Relaxed structures: P-3m1 CaMg2N2(0001) on Pm-3m Sr3BiN(110)

11 cells of CaMg2N2(0001) on 3 of Sr3BiN(110), with [5-4-10] along [1-11]; the film is strained by +1.9% and −4.5% in the plane and +1.1% along its normal. The learned potential PET-MAD placed the film on the substrate, for up to three pairs of terminations. DFT then relaxed up to 6 Å on each side of the interface, with the rest of the substrate held and the rest of the film rigid, and the same atoms of each slab alone.

The interface (18 Bi, 33 Ca, 66 Mg, 84 N and 54 Sr atoms), relaxed in r2SCAN+rVV10:
255
Lattice="5.2091 7.3668 0 -10.4183 7.3668 0 0 0 53.76" pbc="T T F"
Sr -2.604 2.093 6.914
Sr -7.814 9.46 6.914
Sr -2.605 9.46 6.914
Sr -5.206 7.148 8.238
Sr 0.003 7.148 8.238
Sr -5.206 14.515 8.238
N -7.817 7.582 8.307
N -2.608 7.582 8.307
N 2.601 7.582 8.307
Bi 0.001 3.574 8.445
Bi -5.208 10.941 8.445
Bi 0.001 10.941 8.445
Sr -2.602 5.397 9.974
Sr 2.607 5.397 9.974
Sr -2.602 12.764 9.974
Sr -7.813 9.079 10.323
Sr -2.604 9.079 10.323
Sr 2.605 9.079 10.323
Bi 0 0 12
Sr -5.209 3.683 12
N -2.605 3.683 12
Sr 0 3.683 12
N 2.605 3.683 12
Bi -5.209 7.367 12
Bi 0 7.367 12
Sr -5.209 11.05 12
N -2.605 11.05 12
Sr -2.605 1.842 13.842
Sr -7.814 5.525 13.842
Sr -2.605 5.525 13.842
Sr 2.605 5.525 13.842
Sr -7.814 9.209 13.842
Sr -2.605 9.209 13.842
Sr 0 0 15.684
Bi -5.209 3.683 15.684
Bi 0 3.683 15.684
N -7.814 7.367 15.684
Sr -5.209 7.367 15.684
N -2.605 7.367 15.684
Sr 0 7.367 15.684
N 2.605 7.367 15.684
Bi -5.209 11.05 15.684
Sr -2.605 1.842 17.526
Sr -7.814 5.525 17.526
Sr -2.605 5.525 17.526
Sr 2.605 5.525 17.526
Sr -7.814 9.209 17.526
Sr -2.605 9.209 17.526
Bi 0 0 19.367
Sr -5.209 3.683 19.367
N -2.605 3.683 19.367
Sr 0 3.683 19.367
N 2.605 3.683 19.367
Bi -5.209 7.367 19.367
Bi 0 7.367 19.367
Sr -5.209 11.05 19.367
N -2.605 11.05 19.367
Sr -2.605 1.842 21.209
Sr -7.814 5.525 21.209
Sr -2.605 5.525 21.209
Sr 2.605 5.525 21.209
Sr -7.814 9.209 21.209
Sr -2.605 9.209 21.209
Sr -0.001 0.029 23.031
Bi 0.003 3.632 23.028
N -7.812 7.342 23.038
Sr -5.214 7.389 23.049
N 2.607 7.362 23.039
Bi -5.2 10.974 23.032
Bi -0.005 10.984 23.045
N -2.598 7.35 23.062
Sr 0.012 7.393 23.056
Sr -2.611 5.317 24.657
Sr 2.627 5.339 24.657
Sr -2.607 12.714 24.694
Sr -7.846 9.047 25.058
Sr -2.586 9.03 25.073
Sr 2.633 9.065 25.084
N 2.635 3.824 26.625
Bi -5.172 14.695 26.598
N -2.569 3.868 26.687
Bi -5.291 7.257 26.665
Bi 0.057 7.332 26.716
N -2.618 11.148 26.688
Sr 0.037 3.536 26.825
Sr -5.237 10.746 26.75
Sr -0.008 10.837 26.858
Sr -2.642 5.877 27.939
Sr -7.899 5.67 28.042
Sr 2.732 5.842 27.951
Mg -2.597 10.589 30.116
Mg 1.706 2.655 30.185
Mg -1.688 3.889 30.194
Mg -5.029 5.401 30.218
Mg 4.072 8.05 30.178
Mg -5.458 8.642 30.163
Mg 0.724 9.296 30.206
Mg 0.951 6.077 30.296
Mg -5.86 12.029 30.283
Mg -2.084 7.47 30.398
Mg -8.331 6.834 30.528
N -2.93 5.568 30.604
N 3.137 6.195 30.606
N -0.566 10.904 30.72
N -3.819 12.268 30.666
N 0.336 4.188 30.759
N -6.684 10.245 30.901
N -2.469 2.166 30.954
N -6.286 6.901 30.974
N -9.586 8.306 31.038
N -3.429 8.909 30.961
N -0.124 7.606 31.103
Ca -0.389 2.456 32.447
Ca -3.689 3.778 32.424
Ca 2.451 4.469 32.413
Ca -7.004 5.096 32.436
Ca -4.617 10.468 32.427
Ca -0.884 5.794 32.525
Ca -4.225 7.168 32.478
Ca 1.968 7.821 32.459
Ca -7.446 8.557 32.535
Ca -1.311 9.188 32.518
Ca -5.15 13.897 32.561
N 1.749 2.736 34.117
N -1.587 4.062 34.104
N -4.901 5.393 34.081
N 1.254 6.056 34.092
N -8.229 6.734 34.091
N -2.063 7.398 34.11
N 4.101 8.064 34.116
N -5.375 8.75 34.114
N 0.784 9.429 34.108
N -2.521 10.757 34.108
N -5.843 12.111 34.083
Mg -2.405 2.247 34.657
Mg 0.444 4.248 34.67
Mg -2.893 5.59 34.672
Mg 3.259 6.257 34.677
Mg -6.205 6.924 34.656
Mg -0.033 7.606 34.655
Mg -9.502 8.293 34.669
Mg -3.354 8.942 34.666
Mg -6.654 10.308 34.671
Mg -0.501 10.962 34.68
Mg -3.82 12.285 34.662
Mg 1.746 2.732 36.38
Mg -1.569 4.071 36.38
Mg -4.884 5.411 36.38
Mg 1.272 6.08 36.38
Mg -8.199 6.75 36.38
Mg -2.043 7.42 36.38
Mg 4.114 8.09 36.38
Mg -5.357 8.759 36.38
Mg 0.799 9.429 36.38
Mg -2.516 10.768 36.38
Mg -5.831 12.108 36.38
N -2.393 2.257 36.947
N 0.448 4.266 36.947
N -2.867 5.606 36.947
N 3.289 6.276 36.947
N -6.182 6.945 36.947
N -0.026 7.615 36.947
N -9.497 8.285 36.947
N -3.341 8.954 36.947
N -6.655 10.294 36.947
N -0.499 10.964 36.947
N -3.814 12.303 36.947
Ca -0.323 2.494 38.578
Ca -3.638 3.833 38.578
Ca 2.518 4.503 38.578
Ca -6.953 5.173 38.578
Ca -0.797 5.842 38.578
Ca -4.112 7.182 38.578
Ca 2.045 7.851 38.578
Ca -7.426 8.521 38.578
Ca -1.27 9.191 38.578
Ca -4.585 10.53 38.578
Ca -5.059 13.879 38.578
N 1.749 2.731 40.21
N -1.566 4.071 40.21
N -4.881 5.41 40.21
N 1.276 6.08 40.21
N -8.195 6.75 40.21
N -2.039 7.419 40.21
N 4.117 8.089 40.21
N -5.354 8.759 40.21
N 0.802 9.428 40.21
N -2.513 10.768 40.21
N -5.828 12.107 40.21
Mg -2.39 2.257 40.776
Mg 0.451 4.266 40.776
Mg -2.864 5.605 40.776
Mg 3.292 6.275 40.776
Mg -6.179 6.945 40.776
Mg -0.023 7.614 40.776
Mg -9.494 8.284 40.776
Mg -3.338 8.954 40.776
Mg -6.652 10.293 40.776
Mg -0.496 10.963 40.776
Mg -3.811 12.302 40.776
Mg 1.764 2.747 42.48
Mg -1.551 4.086 42.48
Mg -4.866 5.426 42.48
Mg 1.29 6.095 42.48
Mg -8.181 6.765 42.48
Mg -2.025 7.435 42.48
Mg 4.132 8.105 42.48
Mg -5.34 8.774 42.48
Mg 0.817 9.444 42.48
Mg -2.498 10.784 42.48
Mg -5.813 12.123 42.48
N -2.375 2.273 43.031
N 0.466 4.282 43.031
N -2.849 5.621 43.031
N 3.308 6.291 43.031
N -6.163 6.961 43.031
N -0.007 7.63 43.031
N -9.478 8.3 43.031
N -3.322 8.97 43.031
N -6.637 10.309 43.031
N -0.481 10.979 43.031
N -3.796 12.319 43.031
Ca -0.264 2.532 44.674
Ca -3.579 3.871 44.674
Ca 2.578 4.541 44.674
Ca -6.893 5.211 44.674
Ca -0.737 5.88 44.674
Ca -4.052 7.22 44.674
Ca 2.104 7.889 44.674
Ca -7.367 8.559 44.674
Ca -1.211 9.229 44.674
Ca -4.526 10.568 44.674
Ca -4.999 13.917 44.674
N -0.999 0.773 46.288
N 1.842 2.782 46.288
N -1.472 4.122 46.288
N -4.787 5.461 46.288
N 1.369 6.131 46.288
N -8.102 6.8 46.288
N -1.946 7.47 46.288
N -5.261 8.809 46.288
N 0.895 9.479 46.288
N -2.42 10.819 46.288
N -5.734 12.158 46.288
Mg -2.281 2.317 46.892
Mg 0.56 4.326 46.892
Mg -2.755 5.665 46.892
Mg 3.401 6.335 46.892
Mg -6.07 7.005 46.892
Mg 0.087 7.674 46.892
Mg -9.385 8.344 46.892
Mg -3.228 9.014 46.892
Mg -6.543 10.353 46.892
Mg -0.387 11.023 46.892
Mg -3.702 12.362 46.892

The strained slab of P-3m1 CaMg2N2(0001) alone (33 Ca, 66 Mg and 66 N atoms), relaxed in r2SCAN+rVV10:
165
Lattice="5.2091 7.3668 0 -10.4183 7.3668 0 0 0 30.24" pbc="T T F"
Mg 1.648 2.662 6.804
Mg -1.667 4.002 6.804
Mg -4.982 5.341 6.804
Mg 1.175 6.011 6.804
Mg -8.297 6.68 6.804
Mg -2.14 7.35 6.805
Mg 4.016 8.02 6.804
Mg -5.455 8.689 6.804
Mg 0.701 9.359 6.804
Mg -2.614 10.698 6.805
Mg -5.929 12.038 6.805
N -2.474 2.199 7.418
N 0.367 4.208 7.418
N -2.947 5.547 7.418
N 3.209 6.217 7.418
N -6.263 6.886 7.417
N -0.106 7.556 7.418
N -9.577 8.226 7.418
N -3.421 8.896 7.417
N -6.736 10.235 7.418
N -0.58 10.905 7.418
N -3.895 12.244 7.418
Ca -0.375 2.447 9.019
Ca -3.691 3.786 9.018
Ca 2.466 4.456 9.018
Ca -7.006 5.126 9.018
Ca -0.849 5.795 9.018
Ca -4.164 7.135 9.018
Ca 1.992 7.804 9.017
Ca -7.479 8.475 9.018
Ca -1.321 9.144 9.019
Ca -4.637 10.483 9.018
Ca -5.11 13.832 9.018
N 1.74 2.704 10.647
N -1.575 4.043 10.647
N -4.889 5.383 10.647
N 1.267 6.052 10.647
N -8.204 6.722 10.647
N -2.048 7.392 10.647
N 4.108 8.062 10.647
N -5.363 8.731 10.647
N 0.793 9.401 10.647
N -2.521 10.74 10.647
N -5.837 12.08 10.647
Mg -2.396 2.232 11.212
Mg 0.446 4.241 11.212
Mg -2.869 5.58 11.212
Mg 3.287 6.25 11.212
Mg -6.184 6.92 11.212
Mg -0.028 7.589 11.212
Mg -9.499 8.259 11.212
Mg -3.343 8.929 11.212
Mg -6.658 10.268 11.212
Mg -0.502 10.938 11.212
Mg -3.816 12.277 11.212
Mg 1.756 2.718 12.922
Mg -1.559 4.057 12.922
Mg -4.874 5.396 12.922
Mg 1.282 6.066 12.922
Mg -8.189 6.736 12.922
Mg -2.033 7.405 12.922
Mg 4.124 8.075 12.922
Mg -5.347 8.745 12.922
Mg 0.809 9.415 12.922
Mg -2.506 10.754 12.922
Mg -5.821 12.094 12.922
N -2.383 2.243 13.489
N 0.458 4.252 13.489
N -2.857 5.592 13.489
N 3.299 6.261 13.489
N -6.172 6.931 13.489
N -0.016 7.601 13.489
N -9.487 8.271 13.489
N -3.33 8.94 13.489
N -6.645 10.28 13.489
N -0.489 10.949 13.489
N -3.804 12.289 13.489
Ca -0.313 2.479 15.12
Ca -3.628 3.819 15.12
Ca 2.528 4.489 15.12
Ca -6.943 5.158 15.12
Ca -0.787 5.828 15.12
Ca -4.102 7.168 15.12
Ca 2.055 7.837 15.12
Ca -7.416 8.507 15.12
Ca -1.26 9.177 15.12
Ca -4.575 10.516 15.12
Ca -5.049 13.865 15.12
N 1.759 2.717 16.752
N -1.556 4.056 16.752
N -4.87 5.396 16.752
N 1.286 6.066 16.752
N -8.185 6.735 16.752
N -2.029 7.405 16.752
N 4.127 8.075 16.752
N -5.344 8.745 16.752
N 0.812 9.414 16.752
N -2.503 10.754 16.752
N -5.818 12.093 16.752
Mg -2.38 2.243 17.318
Mg 0.461 4.252 17.318
Mg -2.854 5.591 17.318
Mg 3.302 6.261 17.318
Mg -6.169 6.931 17.318
Mg -0.013 7.6 17.318
Mg -9.484 8.27 17.318
Mg -3.328 8.94 17.318
Mg -6.642 10.279 17.318
Mg -0.486 10.949 17.318
Mg -3.801 12.288 17.318
Mg 1.774 2.733 19.022
Mg -1.541 4.072 19.022
Mg -4.856 5.412 19.022
Mg 1.3 6.081 19.022
Mg -8.171 6.751 19.022
Mg -2.015 7.421 19.022
Mg 4.142 8.09 19.022
Mg -5.33 8.76 19.022
Mg 0.827 9.43 19.022
Mg -2.488 10.769 19.022
Mg -5.803 12.109 19.022
N -2.365 2.259 19.573
N 0.476 4.268 19.573
N -2.838 5.607 19.573
N 3.318 6.277 19.573
N -6.153 6.947 19.573
N 0.003 7.616 19.573
N -9.468 8.286 19.573
N -3.312 8.956 19.573
N -6.627 10.295 19.573
N -0.471 10.965 19.573
N -3.785 12.304 19.573
Ca -0.253 2.517 21.216
Ca -3.568 3.857 21.216
Ca 2.588 4.527 21.216
Ca -6.883 5.196 21.216
Ca -0.727 5.866 21.216
Ca -4.042 7.205 21.216
Ca 2.114 7.875 21.216
Ca -7.357 8.545 21.216
Ca -1.201 9.214 21.216
Ca -4.516 10.554 21.216
Ca -4.989 13.902 21.216
N -0.989 0.759 22.83
N 1.853 2.768 22.83
N -1.462 4.107 22.83
N -4.777 5.447 22.83
N 1.379 6.116 22.83
N -8.092 6.786 22.83
N -1.936 7.456 22.83
N -5.251 8.795 22.83
N 0.905 9.465 22.83
N -2.409 10.804 22.83
N -5.724 12.144 22.83
Mg -2.271 2.302 23.434
Mg 0.57 4.311 23.434
Mg -2.745 5.651 23.434
Mg 3.412 6.32 23.434
Mg -6.06 6.99 23.434
Mg 0.097 7.66 23.434
Mg -9.374 8.33 23.434
Mg -3.218 8.999 23.434
Mg -6.533 10.339 23.434
Mg -0.377 11.008 23.434
Mg -3.692 12.348 23.434
